Relaxed structures from a DFT study of an ordered monolayer of the silanetriol C11H26O3Si (O-H* + R-Si(OH)3 → O-Si(OH)2R* + H2O, R = undecyl) on α-cristobalite SiO2(101) with 4.9 single silanols per nm²

They can include metastable forms, forms that only their symmetry keeps from distorting, and reference structures, such as a clean host or a free molecule. Many lattices were held, and may come from another functional. Learned potentials proposed many of the starting structures, and made any amorphous part.

A slab (22 C, 52 H, 20 O and 10 Si atoms), relaxed in rev-vdW-DF2 with the first 10 atoms held:
104
Lattice="3.7273 -3.173 0 5.4021 6.3459 0 0 0 48" pbc="T T F"
H 7.08 2.814 1
H 1.73 0.184 1.474
O 5.86 1.102 2.332
Si 6.589 2.542 2.355
Si 2.254 0.294 2.843
O 5.539 3.691 2.774
O 3.727 -0.357 2.898
Si 5.232 0.017 3.345
O 2.383 1.84 3.29
O 7.806 2.577 3.414
O 1.29 -0.496 3.895
Si 5.379 4.892 3.866
O 5.254 0.609 4.86
O 5.182 4.318 5.372
Si 4.774 0.514 6.406
O 4.038 -0.89 6.723
O 3.748 1.741 6.69
Si 5.878 4.536 6.83
O 7.354 3.868 6.851
O 0.635 -0.248 7.257
O 6.052 0.666 7.407
Si 3.396 -2.135 7.531
Si 3.58 2.891 7.832
O 4.932 3.794 7.93
O 3.273 -1.82 9.138
O 3.346 2.167 9.267
O 7.159 2.512 9.702
H 5.514 4.875 9.665
H 4.601 0.564 9.922
H 6.4 1.98 10.053
O 6.288 5.071 10.238
Si 7.555 3.999 10.278
O 5.364 0.607 10.534
H 1.475 0.461 10.649
Si 2.65 2.48 10.751
O 1.917 1.119 11.235
H 4.455 3.881 11.584
C 3.901 3.02 12.006
H 4.634 2.199 12.091
H 8.982 3.213 12.093
C 8.098 3.869 12.054
H 3.659 -0.565 12.436
H 7.27 3.272 12.498
C 2.92 -1.229 12.915
H 1.988 -0.642 12.977
H 6.399 1.059 13.344
C 3.389 3.391 13.407
H 2.833 2.542 13.848
H 5.139 4.582 13.838
H 4.354 -2.124 14.263
C 3.399 -1.565 14.327
C 4.551 3.78 14.326
H 5.237 2.914 14.42
H 4.278 0.382 14.667
H 2.673 -2.245 14.818
C 3.594 -0.317 15.189
H 2.628 0.217 15.281
H 7.176 1.938 15.628
C 4.137 4.247 15.721
H 5.925 5.42 16.044
H 3.564 3.448 16.23
H 5.111 -1.145 16.487
C 4.145 -0.61 16.583
C 5.337 4.65 16.581
H 6.01 3.777 16.697
H 5.009 1.351 16.884
H 3.462 -1.303 17.113
C 4.348 0.648 17.428
H 3.378 1.17 17.545
H 8.005 2.876 17.844
C 4.957 5.181 17.962
H 1.341 0.022 18.254
H 4.378 4.411 18.508
H 5.905 -0.161 18.691
C 4.938 0.367 18.809
C 6.165 5.598 18.801
H 6.845 4.731 18.919
H 5.811 2.327 19.089
H 4.274 -0.328 19.359
C 5.153 1.63 19.643
H 4.185 2.155 19.766
H 3.429 -2.522 20.063
C 0.386 -0.213 20.182
H 2.143 1.01 20.497
H 5.211 5.36 20.727
H 6.719 0.826 20.9
C 1.588 0.21 21.025
C 5.754 1.355 21.022
H 2.291 -0.641 21.115
H 6.647 3.303 21.295
H 5.093 0.662 21.578
C 5.975 2.622 21.849
H 5.013 3.158 21.952
H 4.209 -1.646 22.333
C 1.207 0.697 22.424
H 2.943 1.98 22.745
H 0.675 -0.113 22.958
C 2.411 1.155 23.248
H 7.522 1.822 23.164
C 6.553 2.342 23.236
H 3.131 0.331 23.39
H 5.875 1.701 23.825
H 6.715 3.272 23.803
H 2.11 1.511 24.246

A slab (22 C, 52 H, 20 O and 10 Si atoms), relaxed in rev-vdW-DF2 with the first 10 atoms held:
104
Lattice="3.7273 -3.173 0 5.4021 6.3459 0 0 0 48" pbc="T T F"
H 7.08 2.814 1
H 1.73 0.184 1.474
O 5.86 1.102 2.332
Si 6.589 2.542 2.355
Si 2.254 0.294 2.843
O 5.539 3.691 2.774
O 3.727 -0.357 2.898
Si 5.232 0.017 3.345
O 2.383 1.84 3.29
O 7.806 2.577 3.414
O 1.29 -0.496 3.898
Si 5.38 4.892 3.865
O 5.252 0.615 4.862
O 5.171 4.305 5.364
Si 4.76 0.353 6.389
O 4.107 -1.125 6.529
O 3.654 1.477 6.787
O 7.348 3.783 6.827
Si 5.847 4.393 6.842
O 0.575 -0.422 7.413
O 6.017 0.479 7.419
Si 3.4 -2.229 7.486
Si 3.541 2.704 7.858
O 4.908 3.571 7.866
O 3.359 -1.747 9.054
O 3.325 2.083 9.346
H 6.169 5.611 9.372
O 7.137 2.733 9.62
H 4.711 0.727 9.961
H 6.454 2.14 10.022
O 1.14 -0.96 10.253
Si 7.656 4.146 10.251
O 5.509 0.767 10.528
Si 2.738 2.614 10.82
H 1.662 0.573 10.947
O 1.922 1.375 11.469
H 4.577 4.075 11.508
H 4.81 2.402 12.041
C 4.062 3.211 11.971
C 8.145 3.952 12.035
H 3.618 -3.058 12.088
H 3.643 -0.447 12.403
H 7.302 3.356 12.449
C 2.951 -1.146 12.901
H 1.997 -0.601 13.007
H 6.588 1.243 13.343
C 3.58 3.575 13.387
H 3.029 2.722 13.829
H 5.334 4.764 13.819
H 4.46 -2.004 14.183
C 3.5 -1.462 14.29
C 4.749 3.955 14.3
H 5.436 3.088 14.38
H 4.394 0.485 14.578
H 2.809 -2.147 14.821
C 3.716 -0.2 15.126
H 2.754 0.341 15.226
H 7.361 2.084 15.618
C 4.339 4.405 15.701
H 6.109 5.604 16.02
H 3.782 3.592 16.207
H 5.251 -1.017 16.411
C 4.29 -0.474 16.515
C 5.535 4.822 16.557
H 6.224 3.96 16.667
H 5.18 1.48 16.782
H 3.611 -1.154 17.066
C 4.513 0.794 17.339
H 3.55 1.329 17.454
H 8.191 3.029 17.829
C 5.156 5.344 17.942
H 1.525 0.209 18.221
H 4.591 4.564 18.489
H 6.07 -0.015 18.602
C 5.107 0.521 18.72
C 0.961 -0.568 18.773
H 7.056 4.92 18.887
H 5.997 2.474 18.988
H 4.44 -0.167 19.276
C 5.334 1.786 19.547
H 4.371 2.32 19.67
H 3.617 -2.357 20.042
C 0.588 -0.037 20.156
H 2.327 1.215 20.453
H 5.43 5.529 20.707
H 6.897 0.97 20.799
C 5.936 1.509 20.924
C 1.791 0.407 20.988
H 2.509 -0.433 21.074
H 6.838 3.453 21.19
H 5.271 0.821 21.482
C 6.173 2.772 21.752
H 5.213 3.31 21.872
H 4.392 -1.471 22.3
C 1.414 0.891 22.389
H 3.125 2.214 22.674
H 0.91 0.071 22.933
H 7.739 1.959 23.034
C 6.773 2.483 23.127
C 2.614 1.388 23.195
H 3.352 0.582 23.346
H 6.103 1.842 23.724
H 6.95 3.409 23.697
H 2.312 1.755 24.189

A slab (22 C, 52 H, 20 O and 10 Si atoms), relaxed in rev-vdW-DF2 with the first 10 atoms held:
104
Lattice="3.7273 -3.173 0 5.4021 6.3459 0 0 0 48" pbc="T T F"
H 7.08 2.814 1
H 1.73 0.184 1.474
O 5.86 1.102 2.332
Si 6.589 2.542 2.355
Si 2.254 0.294 2.843
O 5.539 3.691 2.774
O 3.727 -0.357 2.898
Si 5.232 0.017 3.345
O 2.383 1.84 3.29
O 7.806 2.577 3.414
O 1.288 -0.494 3.893
Si 5.379 4.892 3.859
O 5.252 0.601 4.867
O 5.194 4.302 5.358
Si 4.827 0.541 6.435
O 3.821 1.78 6.737
O 4.08 -0.848 6.794
O 7.414 3.86 6.769
Si 5.946 4.549 6.781
O 0.723 -0.225 7.159
O 6.132 0.703 7.398
Si 3.443 -2.157 7.487
Si 3.66 2.95 7.862
O 5.015 3.861 7.926
O 3.257 -1.97 9.101
O 3.488 2.294 9.326
H 5.531 4.734 9.643
O 7.123 2.385 9.881
H 6.282 1.959 10.161
O 6.274 4.954 10.248
H 4.409 0.098 10.301
Si 7.565 3.917 10.288
H 1.638 0.301 10.655
O 5.274 0.303 10.707
Si 2.762 2.353 10.811
O 2.309 0.818 11.157
H 3.674 -1.371 11.839
C 2.98 -2.223 11.939
H 4.284 3.934 11.888
H 9.02 3.243 12.12
C 3.863 2.953 12.178
H 4.717 2.26 12.28
H 6.69 5.098 12.924
C 7.5 4.389 13.169
H 5.945 0.539 13.392
C 3.117 3.079 13.523
H 7.006 3.457 13.503
H 2.742 2.086 13.837
H 3.392 -0.421 13.926
C 2.946 -1.366 14.296
H 4.384 4.653 14.292
H 3.802 -2.04 14.501
C 3.986 3.676 14.632
H 4.872 3.031 14.792
H 1.309 -0.462 15.387
C 2.198 -1.089 15.596
H 6.067 1.309 15.785
C 6.974 0.696 15.957
H 7.21 4.31 16.018
H 3.46 0.559 16.195
H 2.883 2.89 16.328
C 3.081 -0.388 16.628
H 8.227 2.324 16.628
H 3.979 -1.008 16.82
C 4.114 4.538 17.025
H 5.009 3.913 17.213
H 1.474 0.517 17.759
C 2.378 -0.094 17.95
H 6.211 2.23 18.157
C 7.12 1.626 18.347
H 2.012 -1.041 18.394
H 3.637 1.574 18.51
H 6.762 0.668 18.773
H 8.366 3.294 18.935
C 3.273 0.628 18.956
H 4.178 0.017 19.144
C 7.999 2.345 19.372
H 5.178 4.91 19.567
H 1.675 1.541 20.093
C 2.577 0.926 20.282
H 6.392 3.254 20.5
H 2.206 -0.02 20.723
C 7.292 2.637 20.694
H 3.848 2.584 20.856
H 6.917 1.69 21.129
H 3.159 -2.054 21.278
C 3.474 1.637 21.294
H 4.373 1.02 21.483
C 8.183 3.346 21.713
H 5.354 5.9 21.904
H 5.626 -0.589 22.428
C 2.772 1.932 22.619
H 6.612 4.298 22.851
H 2.36 0.991 23.028
C 7.484 3.644 23.04
H 4.107 3.531 23.271
H 7.071 2.705 23.453
H 3.423 -1.106 23.684
C 3.688 2.585 23.653
H 4.536 1.926 23.902
C 3.002 -2.049 24.07
H 3.851 -2.71 24.316
H 3.151 2.809 24.589
H 2.47 -1.823 25.007

A slab (11 C, 28 H, 18 O and 9 Si atoms), relaxed in rev-vdW-DF2 with the first 10 atoms held:
66
Lattice="3.7273 -3.173 0 5.4021 6.3459 0 0 0 48" pbc="T T F"
H 7.08 2.814 1
H 1.73 0.184 1.474
O 5.86 1.102 2.332
Si 6.589 2.542 2.355
Si 2.254 0.294 2.843
O 5.539 3.691 2.774
O 3.727 -0.357 2.898
Si 5.232 0.017 3.345
O 2.383 1.84 3.29
O 7.806 2.577 3.414
O 1.287 -0.499 3.896
Si 5.377 4.887 3.861
O 5.269 0.643 4.852
O 5.173 4.27 5.352
Si 4.799 0.515 6.404
O 4.011 -0.894 6.589
O 3.785 1.733 6.762
O 7.349 3.808 6.838
Si 5.883 4.51 6.795
O 0.69 -0.254 7.113
Si 3.431 -2.162 7.395
O 6.065 0.616 7.421
Si 3.611 2.887 7.912
O 4.942 3.857 7.953
O 3.412 -1.936 9.017
O 3.491 2.336 9.42
H 1.132 0.414 9.639
H 2.98 1.505 9.633
H 5.906 3.81 9.771
O 2.052 0.171 9.905
Si 2.458 -1.39 10.292
O 6.542 4.014 10.488
H 5.131 -0.258 10.793
C 3.527 -1.366 11.797
C 4.578 -0.238 11.75
H 4.071 0.743 11.78
H 4.021 -2.348 11.911
H 3.506 3.865 11.926
H 2.881 -1.252 12.687
H 6.138 1.777 12.792
C 5.584 -0.316 12.897
C 6.638 0.79 12.854
H 2.357 1.869 12.878
H 5.514 4.926 13.132
H 5.039 -0.274 13.861
H 8.129 2.846 13.971
C 4.901 5.034 14.048
H 4.337 2.95 14.129
C 3.84 3.937 14.067
H 2.019 -0.23 14.338
H 6.963 0.859 14.991
H 0.891 0.784 15.233
C 1.427 -0.184 15.271
H 6.34 4.053 15.334
C 5.81 5.025 15.276
H 3.977 0.844 15.44
H 5.191 5.09 16.191
H 2.892 1.908 16.329
C 3.416 0.937 16.388
H 2.903 -1.161 16.517
C 2.382 -0.185 16.462
H 1.804 -0.095 17.401
H 5.133 1.76 17.457
H 4.946 -0.002 17.627
C 4.394 0.95 17.559
H 3.866 1.096 18.516

A slab (11 C, 28 H, 18 O and 9 Si atoms), relaxed in rev-vdW-DF2 with the first 10 atoms held:
66
Lattice="3.7273 -3.173 0 5.4021 6.3459 0 0 0 48" pbc="T T F"
H 7.08 2.814 1
H 1.73 0.184 1.474
O 5.86 1.102 2.332
Si 6.589 2.542 2.355
Si 2.254 0.294 2.843
O 5.539 3.691 2.774
O 3.727 -0.357 2.898
Si 5.232 0.017 3.345
O 2.383 1.84 3.29
O 7.806 2.577 3.414
O 1.286 -0.498 3.897
Si 5.377 4.884 3.868
O 5.251 0.672 4.843
O 5.18 4.251 5.353
O 3.962 -1.067 6.316
Si 4.691 0.39 6.343
O 3.624 1.533 6.797
Si 5.817 4.412 6.847
O 7.289 3.724 6.941
O 0.608 -0.361 7.218
Si 3.407 -2.201 7.346
O 5.909 0.464 7.423
Si 3.471 2.753 7.879
O 4.817 3.674 7.895
O 3.562 -1.667 8.862
O 3.121 2.235 9.389
H 1.588 0.405 9.52
H 3.708 1.575 9.858
H 8.371 2.481 10.021
O 1.731 -0.238 10.241
Si 3.152 -1.038 10.339
H 5.258 -0.163 10.336
O 4.346 0.104 10.605
H 6.749 2.811 10.645
C 7.806 2.668 10.947
H 4.226 3.711 11.134
C 2.941 -2.384 11.599
C 4.2 4.582 11.813
H 3.916 -2.59 12.071
H 5.827 1.337 12.328
H 5.181 4.588 12.33
H 7.666 4.327 12.394
H 3.188 2.219 12.496
C 6.801 1.17 12.824
C 3.118 2.91 13.361
H 4.715 -0.487 13.64
H 2.129 0.409 13.659
H 6.854 1.899 13.655
H 4.053 2.755 13.934
C 5.645 -0.687 14.207
C 1.977 1.003 14.584
H 3.57 -2.514 14.676
H 6.41 4.757 14.734
H 5.583 -0.069 15.125
H 2.873 0.819 15.207
C 0.735 0.483 15.307
H 7.827 1.771 15.676
C 6.223 5.342 15.658
H 5.309 2.701 15.846
H 4.3 -2.104 16.233
H 1.7 -1.178 16.308
C 4.968 4.799 16.344
C 5.082 3.324 16.728
H 4.147 2.945 17.17
H 4.758 5.402 17.248
H 5.891 3.164 17.459

A slab (11 C, 28 H, 18 O and 9 Si atoms), relaxed in rev-vdW-DF2 with the first 10 atoms held:
66
Lattice="3.7273 -3.173 0 5.4021 6.3459 0 0 0 48" pbc="T T F"
H 7.08 2.814 1
H 1.73 0.184 1.474
O 5.86 1.102 2.332
Si 6.589 2.542 2.355
Si 2.254 0.294 2.843
O 5.539 3.691 2.774
O 3.727 -0.357 2.898
Si 5.232 0.017 3.345
O 2.383 1.84 3.29
O 7.806 2.577 3.414
O 1.285 -0.495 3.898
Si 5.377 4.886 3.863
O 5.251 0.662 4.847
O 5.195 4.249 5.348
Si 4.878 0.364 6.403
O 4.24 -1.127 6.483
O 7.469 3.701 6.659
Si 5.977 4.343 6.774
O 3.784 1.43 6.957
O 0.749 -0.448 7.244
Si 3.515 -2.302 7.329
O 6.209 0.511 7.329
Si 3.678 2.749 7.919
O 5.095 3.557 7.885
O 3.352 -1.97 8.898
H 1.354 -0.158 9.338
O 3.29 2.396 9.464
H 3.753 1.609 9.871
H 5.385 -0.248 10.112
O 1.848 -0.176 10.179
Si 3.222 -1.066 10.278
O 4.453 0.052 10.282
H 6.767 3.208 10.901
H 4.045 -2.793 11.738
H 4.262 4.467 11.671
C 3.148 -2.154 11.767
C 7.271 3.328 11.88
H 5.48 1.299 12.355
C 7.556 1.937 12.461
H 6.542 3.854 12.52
H 2.935 2.354 12.599
H 3.253 -1.52 12.664
C 6.325 1.267 13.068
H 4.606 5.196 13.245
C 2.84 2.992 13.5
H 1.904 0.401 13.728
H 4.48 -0.508 13.932
H 6.004 1.861 13.947
H 3.811 2.918 14.026
C 5.458 -0.724 14.4
C 1.831 0.95 14.688
H 3.436 -2.559 14.911
H 6.282 4.695 14.863
H 2.77 0.739 15.235
H 5.458 -0.165 15.357
C 0.638 0.414 15.48
H 7.711 1.755 15.839
C 6.117 5.266 15.799
H 5.085 2.641 15.943
H 4.266 -2.19 16.425
H 1.599 -1.28 16.434
C 4.857 4.741 16.492
C 4.928 3.256 16.845
H 4 2.909 17.326
H 4.679 5.331 17.41
H 5.764 3.049 17.533

A slab (4 H, 16 O and 8 Si atoms), relaxed in rev-vdW-DF2 with the first 10 atoms held:
28
Lattice="3.7273 -3.173 0 5.4021 6.3459 0 0 0 48" pbc="T T F"
H 7.08 2.814 1
H 1.73 0.184 1.474
O 5.86 1.102 2.332
Si 6.589 2.542 2.355
Si 2.254 0.294 2.843
O 5.539 3.691 2.774
O 3.727 -0.357 2.898
Si 5.232 0.017 3.345
O 2.383 1.84 3.29
O 7.806 2.577 3.414
O 1.287 -0.498 3.895
Si 5.378 4.887 3.879
O 5.242 0.667 4.837
O 5.175 4.309 5.389
O 3.768 -1.013 6.263
Si 4.544 0.425 6.28
O 3.505 1.636 6.601
Si 5.646 4.513 6.942
O 7.12 3.883 7.204
O 0.389 -0.259 7.328
Si 3.27 -2.048 7.436
O 5.698 0.471 7.434
Si 3.285 2.745 7.784
O 4.579 3.729 7.896
O 3.505 -1.333 8.898
H 4.427 -1.365 9.234
O 2.898 1.993 9.195
H 3.266 1.103 9.36
